Relaxed structures from a DFT study of N on Si's site in Si3N4 (P63/m)

They can include metastable forms, forms that only their symmetry keeps from distorting, and reference structures, such as a clean host or a free molecule. Many lattices were held, and may come from another functional. Learned potentials proposed many of the starting structures, and made any amorphous part.

A supercell with the defect (49 N and 35 Si atoms, charge -2, net moment 1 μB), relaxed in r2SCAN:
84
Lattice="3.8027 -6.5865 -5.8122 3.8027 6.5865 -5.8122 7.6055 0 5.8122" pbc="T T T"
N 9.668 -0.274 -9.498
N 6.6 2.173 -9.451
N 6.198 -1.973 -9.413
Si 9.99 -1.218 -8.055
Si 5.372 -1.505 -7.971
Si 7.403 2.697 -7.986
N 10.001 -0.24 -6.594
Si 9.806 1.489 -6.557
Si 7.804 -2.67 -6.508
N 6.23 -1.938 -6.529
Si 5.203 1.184 -6.527
N 6.606 2.172 -6.542
N 5.193 -4.55 -5.121
Si 3.598 -3.908 -5.099
N 3.795 -2.187 -5.111
N 8.623 -2.174 -5.065
N 11.41 -2.197 -5.087
Si 5.386 -1.516 -5.076
Si 13.002 -1.515 -5.074
Si 10.028 -1.156 -5.108
N 5.206 0.21 -5.087
N 12.802 0.21 -5.08
N 8.978 1.859 -5.101
Si 7.432 2.737 -5.087
N 7.703 4.328 -5.056
N 4.796 4.493 -4.944
N 4.905 5.913 -4.681
Si 5.959 -5.088 -3.68
Si 9.825 1.514 -3.653
N 7.579 -4.441 -3.632
N 10.375 -4.392 -3.639
Si 7.803 -2.708 -3.626
N 6.239 -1.967 -3.634
N 10.012 -0.214 -3.642
Si 5.203 1.151 -3.627
Si 12.796 1.169 -3.629
N 3.791 2.163 -3.622
N 6.599 2.156 -3.641
N 11.415 2.205 -3.622
Si 3.963 3.864 -3.568
N 5.185 -4.602 -2.191
Si 11.193 -3.894 -2.19
N 3.824 -2.193 -2.232
N 8.628 -2.203 -2.183
N 11.387 -2.177 -2.165
Si 5.402 -1.518 -2.166
Si 10.008 -1.149 -2.189
N 5.253 0.208 -2.187
N 12.801 0.224 -2.171
N 9.003 1.985 -2.189
Si 7.396 2.667 -2.199
N 7.608 4.388 -2.174
Si 9.204 5.065 -2.189
Si 2.458 -1.113 -2.139
N 4.799 4.364 -2.148
N 2.533 -0.094 -0.889
Si 2.23 1.49 -0.766
Si 8.98 -5.433 -0.731
N 7.597 -4.403 -0.729
N 10.384 -4.414 -0.738
Si 7.806 -2.683 -0.72
N 6.267 -1.938 -0.732
N 9.987 -0.186 -0.746
Si 5.149 1.143 -0.724
Si 9.838 1.551 -0.725
N 3.809 2.232 -0.705
N 6.586 2.173 -0.74
N 11.436 2.251 -0.674
Si 11.666 3.99 -0.678
N 10.048 4.65 -0.715
N 8.637 -2.204 0.723
Si 5.348 -1.54 0.73
Si 10.014 -1.153 0.709
N 5.267 0.213 0.726
N 8.983 1.981 0.72
Si 7.39 2.669 0.71
N 9.966 -0.223 2.134
Si 7.833 -2.654 2.207
N 6.28 -1.923 2.198
Si 5.189 1.139 2.159
Si 9.797 1.488 2.188
N 5.189 0.206 3.626
N 8.976 2.047 3.602
N 8.659 -2.174 3.659

A supercell with the defect (49 N and 35 Si atoms, charge -2, net moment 1 μB), relaxed in HSE06:
84
Lattice="3.8027 -6.5865 -5.8122 3.8027 6.5865 -5.8122 7.6055 0 5.8122" pbc="T T T"
N 9.655 -0.281 -9.497
N 6.598 2.174 -9.452
N 6.196 -1.972 -9.412
Si 9.989 -1.221 -8.052
Si 5.37 -1.505 -7.971
Si 7.402 2.697 -7.987
N 10.003 -0.241 -6.595
Si 9.808 1.488 -6.558
Si 7.804 -2.669 -6.505
N 6.229 -1.938 -6.529
Si 5.202 1.185 -6.526
N 6.606 2.171 -6.543
N 5.19 -4.552 -5.122
Si 3.596 -3.907 -5.101
N 3.794 -2.187 -5.115
N 8.623 -2.173 -5.062
N 11.408 -2.198 -5.088
Si 5.385 -1.517 -5.077
Si 13 -1.517 -5.074
Si 10.029 -1.156 -5.107
N 5.205 0.209 -5.086
N 12.802 0.21 -5.079
N 8.981 1.856 -5.101
Si 7.436 2.732 -5.088
N 7.71 4.321 -5.055
N 4.791 4.508 -4.934
N 4.919 5.907 -4.672
Si 5.955 -5.092 -3.68
Si 9.826 1.516 -3.652
N 7.576 -4.445 -3.631
N 10.372 -4.393 -3.641
Si 7.803 -2.712 -3.625
N 6.238 -1.97 -3.635
N 10.012 -0.213 -3.643
Si 5.202 1.15 -3.627
Si 12.795 1.168 -3.628
N 3.791 2.163 -3.621
N 6.599 2.154 -3.642
N 11.417 2.206 -3.619
Si 3.961 3.864 -3.564
N 5.184 -4.605 -2.19
Si 11.19 -3.893 -2.192
N 3.825 -2.194 -2.237
N 8.628 -2.203 -2.182
N 11.385 -2.176 -2.166
Si 5.402 -1.519 -2.167
Si 10.008 -1.148 -2.19
N 5.255 0.207 -2.188
N 12.8 0.224 -2.169
N 9.003 1.985 -2.188
Si 7.395 2.666 -2.2
N 7.607 4.386 -2.175
Si 9.203 5.063 -2.19
Si 2.463 -1.109 -2.144
N 4.797 4.364 -2.144
N 2.548 -0.084 -0.903
Si 2.23 1.495 -0.769
Si 8.98 -5.435 -0.731
N 7.598 -4.405 -0.729
N 10.381 -4.413 -0.74
Si 7.807 -2.685 -0.719
N 6.268 -1.941 -0.734
N 9.989 -0.183 -0.749
Si 5.144 1.141 -0.724
Si 9.84 1.555 -0.724
N 3.809 2.236 -0.701
N 6.583 2.171 -0.742
N 11.438 2.256 -0.668
Si 11.667 3.996 -0.674
N 10.046 4.649 -0.715
N 8.637 -2.203 0.724
Si 5.351 -1.543 0.729
Si 10.016 -1.151 0.705
N 5.266 0.211 0.726
N 8.982 1.982 0.721
Si 7.388 2.668 0.708
N 9.968 -0.222 2.129
Si 7.836 -2.653 2.21
N 6.281 -1.926 2.198
Si 5.188 1.138 2.159
Si 9.797 1.489 2.189
N 5.19 0.204 3.627
N 8.973 2.049 3.602
N 8.66 -2.17 3.662

A supercell with the defect (49 N and 35 Si atoms, charge -2, net moment 1 μB), relaxed in PBEsol:
84
Lattice="3.8027 -6.5865 -5.8122 3.8027 6.5865 -5.8122 7.6055 0 5.8122" pbc="T T T"
N 9.662 -0.27 -9.515
N 6.587 2.168 -9.452
N 6.21 -1.982 -9.415
Si 10.004 -1.202 -8.061
Si 5.38 -1.519 -7.972
Si 7.388 2.695 -7.989
N 10.006 -0.225 -6.597
Si 9.8 1.505 -6.558
Si 7.822 -2.668 -6.509
N 6.243 -1.944 -6.53
Si 5.194 1.172 -6.526
N 6.594 2.171 -6.541
N 5.186 -4.538 -5.124
Si 3.582 -3.907 -5.1
N 3.794 -2.188 -5.114
N 8.638 -2.17 -5.063
N 11.41 -2.197 -5.086
Si 5.393 -1.533 -5.077
Si 13.009 -1.53 -5.075
Si 10.039 -1.141 -5.11
N 5.2 0.195 -5.087
N 12.794 0.197 -5.081
N 8.965 1.878 -5.102
Si 7.414 2.75 -5.086
N 7.667 4.354 -5.046
N 4.821 4.511 -4.948
N 4.925 5.918 -4.698
Si 5.955 -5.08 -3.683
Si 9.817 1.534 -3.652
N 7.58 -4.445 -3.63
N 10.362 -4.391 -3.637
Si 7.819 -2.714 -3.626
N 6.249 -1.98 -3.634
N 10.016 -0.197 -3.644
Si 5.195 1.138 -3.628
Si 12.785 1.156 -3.63
N 3.793 2.163 -3.623
N 6.586 2.155 -3.643
N 11.415 2.208 -3.62
Si 3.984 3.866 -3.574
N 5.177 -4.596 -2.195
Si 11.178 -3.891 -2.188
N 3.823 -2.196 -2.238
N 8.639 -2.198 -2.181
N 11.388 -2.175 -2.165
Si 5.408 -1.535 -2.167
Si 10.017 -1.134 -2.189
N 5.257 0.192 -2.189
N 12.796 0.212 -2.171
N 8.994 1.998 -2.187
Si 7.379 2.668 -2.197
N 4.816 4.368 -2.151
N 7.609 4.387 -2.167
Si 9.21 5.048 -2.188
Si 2.472 -1.101 -2.136
N 2.573 -0.092 -0.867
Si 2.226 1.498 -0.763
Si 8.97 -5.446 -0.731
N 7.597 -4.403 -0.728
N 10.37 -4.418 -0.738
Si 7.818 -2.685 -0.718
N 6.266 -1.956 -0.727
N 9.992 -0.17 -0.746
Si 5.132 1.126 -0.725
Si 9.834 1.569 -0.723
N 3.808 2.235 -0.703
N 6.567 2.168 -0.74
N 11.438 2.254 -0.669
Si 11.686 3.99 -0.675
N 10.06 4.64 -0.716
N 8.651 -2.2 0.723
Si 5.342 -1.552 0.731
Si 10.025 -1.139 0.708
N 5.276 0.201 0.727
N 8.975 1.993 0.723
Si 7.373 2.67 0.709
N 9.971 -0.212 2.139
Si 7.848 -2.653 2.207
N 6.283 -1.938 2.193
Si 5.184 1.127 2.16
Si 9.793 1.502 2.191
N 5.184 0.191 3.626
N 8.967 2.051 3.608
N 8.673 -2.166 3.658

A supercell with the defect (49 N and 35 Si atoms, charge -2, net moment 1 μB), relaxed in RPBE:
84
Lattice="3.8027 -6.5865 -5.8122 3.8027 6.5865 -5.8122 7.6055 0 5.8122" pbc="T T T"
N 9.673 -0.266 -9.513
N 6.591 2.166 -9.452
N 6.209 -1.982 -9.416
Si 10.001 -1.202 -8.061
Si 5.381 -1.517 -7.973
Si 7.39 2.696 -7.988
N 10.002 -0.227 -6.597
Si 9.799 1.503 -6.558
Si 7.821 -2.668 -6.51
N 6.245 -1.938 -6.531
Si 5.198 1.173 -6.527
N 6.597 2.169 -6.541
N 5.19 -4.536 -5.124
Si 3.586 -3.907 -5.1
N 3.795 -2.186 -5.114
N 8.635 -2.167 -5.065
N 11.409 -2.197 -5.087
Si 5.394 -1.53 -5.077
Si 13.008 -1.529 -5.075
Si 10.036 -1.142 -5.11
N 5.205 0.197 -5.088
N 12.798 0.198 -5.081
N 8.963 1.872 -5.102
Si 7.417 2.751 -5.087
N 7.666 4.356 -5.051
N 4.822 4.499 -4.954
N 4.9 5.926 -4.689
Si 5.957 -5.078 -3.681
Si 9.817 1.531 -3.653
N 7.582 -4.444 -3.63
N 10.366 -4.395 -3.637
Si 7.818 -2.711 -3.626
N 6.25 -1.975 -3.634
N 10.011 -0.199 -3.643
Si 5.199 1.14 -3.629
Si 12.787 1.158 -3.63
N 3.794 2.162 -3.624
N 6.59 2.154 -3.644
N 11.415 2.208 -3.62
Si 3.982 3.865 -3.576
N 5.178 -4.596 -2.194
Si 11.182 -3.894 -2.188
N 3.823 -2.194 -2.238
N 8.637 -2.196 -2.182
N 11.388 -2.176 -2.165
Si 5.408 -1.533 -2.167
Si 10.015 -1.136 -2.189
N 5.262 0.195 -2.189
N 12.801 0.213 -2.172
N 8.993 1.994 -2.187
Si 7.381 2.668 -2.198
N 4.814 4.369 -2.152
N 7.608 4.388 -2.171
Si 9.21 5.052 -2.19
Si 2.467 -1.1 -2.133
N 2.563 -0.099 -0.857
Si 2.228 1.493 -0.763
Si 8.972 -5.445 -0.731
N 7.597 -4.403 -0.728
N 10.375 -4.422 -0.737
Si 7.817 -2.683 -0.718
N 6.268 -1.95 -0.727
N 9.987 -0.173 -0.746
Si 5.137 1.128 -0.725
Si 9.833 1.565 -0.724
N 3.809 2.233 -0.704
N 6.573 2.165 -0.741
N 11.437 2.251 -0.672
Si 11.681 3.988 -0.678
N 10.058 4.643 -0.717
N 8.648 -2.199 0.723
Si 5.342 -1.552 0.73
Si 10.022 -1.14 0.709
N 5.279 0.201 0.726
N 8.974 1.988 0.722
Si 7.376 2.669 0.709
N 9.964 -0.214 2.14
Si 7.846 -2.652 2.207
N 6.284 -1.932 2.193
Si 5.187 1.128 2.159
Si 9.793 1.499 2.19
N 5.187 0.193 3.626
N 8.968 2.046 3.609
N 8.669 -2.164 3.659
